Relaxed point defects in ZnSnO3 (R-3)

Each is one defect in a periodic cell, named by the atoms that it adds and removes. Nearby atoms may have rearranged, and its site needn't be the most stable one. Unless it was free, the lattice is the bulk crystal's, which may come from another functional.

One Zn vacancy (O48Sn16Zn15, charge -2), loosely relaxed in r2SCAN:
79
Lattice="-5.2994 -9.1789 0 -10.5988 0 0 -5.2994 -3.0596 -9.3729" pbc="T T T"
Sn -15.9 -9.18 -9.16
Sn -10.596 -9.208 -9.112
Sn -13.277 -4.584 -9.113
Sn -7.93 -4.572 -9.112
O -14.891 -10.672 -8.252
O -17.695 -9.309 -8.252
O -12.436 -9.32 -8.251
O -15.114 -7.562 -8.25
O -6.911 -6.111 -8.25
O -9.45 -10.584 -8.239
O -9.827 -7.518 -8.222
O -12.197 -6.093 -8.223
O -15.04 -4.883 -8.24
O -9.776 -4.753 -8.223
O -12.453 -2.933 -8.248
O -7.308 -2.895 -8.239
Zn -13.263 -7.655 -7.472
Zn -7.942 -7.66 -7.472
Zn -10.597 -3.05 -7.471
Zn -13.164 -10.79 -6.657
Zn -18.657 -10.749 -6.655
Zn -15.876 -6.007 -6.657
Zn -10.6 -6.123 -6.599
O -16.701 -10.838 -5.839
O -11.412 -10.76 -5.776
O -14.063 -9.052 -5.838
O -8.773 -9.009 -5.826
O -16.93 -7.656 -5.838
O -11.641 -7.678 -5.819
O -14.013 -6.262 -5.828
O -8.733 -6.247 -5.821
O -6.18 -4.507 -5.773
O -11.426 -4.446 -5.818
O -14.208 -3.1 -5.77
O -9.014 -3.098 -5.826
Sn -15.898 -9.181 -4.956
Sn -10.592 -9.17 -4.897
Sn -13.24 -4.609 -4.896
Sn -7.967 -4.594 -4.895
Sn -5.302 -3.06 -4.606
Sn -13.255 -7.666 -4.451
Sn -7.935 -7.647 -4.452
Sn -10.61 -3.051 -4.451
O -6.897 -9.156 -3.555
O -15.079 -7.808 -3.553
O -4.267 -4.539 -3.555
O -7.097 -3.217 -3.556
O -9.823 -1.398 -3.553
O -4.536 -1.428 -3.554
O -12.2 -9.122 -3.495
O -9.756 -7.799 -3.538
O -12.474 -6.013 -3.535
O -7.2 -6.007 -3.494
O -9.568 -4.553 -3.537
O -12.398 -3.235 -3.495
Zn -10.599 -6.123 -2.785
Zn -5.291 -6.093 -2.788
Zn -7.932 -1.554 -2.789
Zn -2.679 -1.538 -2.791
Zn -15.9 -9.183 -1.888
Zn -10.615 -9.201 -1.898
Zn -13.257 -4.572 -1.899
Zn -7.929 -4.599 -1.896
O -14.021 -9.311 -1.159
O -8.735 -9.323 -1.197
O -11.437 -7.491 -1.168
O -6.13 -7.492 -1.158
O -8.998 -6.167 -1.17
O -14.304 -6.139 -1.194
O -11.365 -4.713 -1.171
O -8.763 -2.91 -1.197
O -11.652 -1.569 -1.16
O -6.066 -4.724 -1.132
O -3.48 -2.896 -1.131
O -6.357 -1.57 -1.131
Sn -7.959 -7.667 -0.255
Sn -13.256 -7.64 -0.256
Sn -10.582 -3.064 -0.255
Sn -5.301 -3.063 -0.235
